Relaxed structures from a DFT study of HF adsorbed on Si(111), with one OH on each top Si atom

They can include metastable forms and reference structures, such as a clean host or a free molecule. Learned potentials proposed many of the starting structures, and made any amorphous part.

A slab (FH19O9Si54), relaxed in r2SCAN+rVV10 with the first 27 atoms held:
83
Lattice="11.531 0 0 -5.7655 9.9862 0 0 0 28" pbc="T T F"
H 1.922 1.11 5
H 5.765 1.11 5
H 9.609 1.11 5
H 0 4.439 5
H 3.844 4.439 5
H 7.687 4.439 5
H -1.922 7.768 5
H 1.922 7.768 5
H 5.765 7.768 5
Si 1.922 1.11 6.495
Si 5.766 1.11 6.495
Si 9.609 1.11 6.495
Si 0 4.438 6.495
Si 3.844 4.438 6.495
Si 7.687 4.438 6.495
Si -1.922 7.767 6.495
Si 1.922 7.767 6.495
Si 5.766 7.767 6.495
Si 0 0 7.28
Si 3.844 0 7.28
Si 7.687 0 7.28
Si -1.922 3.329 7.28
Si 1.922 3.329 7.28
Si 5.766 3.329 7.28
Si -3.844 6.657 7.28
Si 0 6.657 7.28
Si 3.844 6.657 7.28
Si 0.009 0 9.63
Si 3.847 0.001 9.634
Si -1.913 3.326 9.62
Si 1.922 3.332 9.633
Si 5.758 3.329 9.63
Si -0.001 6.662 9.634
Si 3.837 6.655 9.627
Si 7.683 6.659 9.62
Si 1.919 9.979 9.627
Si 0.005 2.218 10.422
Si 3.838 2.218 10.432
Si 7.692 2.218 10.38
Si -1.93 5.545 10.393
Si 1.916 5.549 10.429
Si 5.763 5.551 10.405
Si -3.835 8.871 10.416
Si 0 8.88 10.441
Si 3.849 8.877 10.4
Si 7.725 2.204 12.721
Si -1.939 5.518 12.735
Si 3.863 8.853 12.747
Si 0.008 2.209 12.78
Si 3.825 2.211 12.797
Si 1.904 5.529 12.789
Si 5.753 5.534 12.754
Si -3.821 8.857 12.768
Si 0.008 8.855 12.812
Si 5.796 1.125 13.481
Si 9.627 1.072 13.536
Si 7.666 4.403 13.519
Si 5.787 7.745 13.536
Si 1.902 1.078 13.579
Si -0.034 4.425 13.558
Si 3.839 4.431 13.562
Si -1.917 7.707 13.557
Si 1.955 7.746 13.557
O 9.605 0.943 15.2
O 1.741 1.051 15.225
O 5.884 1.172 15.198
O 7.609 4.212 15.18
O -0.137 4.369 15.217
O 3.884 4.354 15.223
O -1.9 7.482 15.205
O 2.022 7.643 15.222
O 5.784 7.644 15.202
H 6.184 2.018 15.56
H -0.38 5.201 15.639
H 2.516 0.767 15.735
H 9.906 1.721 15.684
H 7.498 5.023 15.688
H 3.686 5.175 15.687
H -1.815 8.287 15.74
H 2.279 8.451 15.679
H 5.87 8.487 15.662
H 4.839 0.527 15.925
F 4.076 0.029 16.331
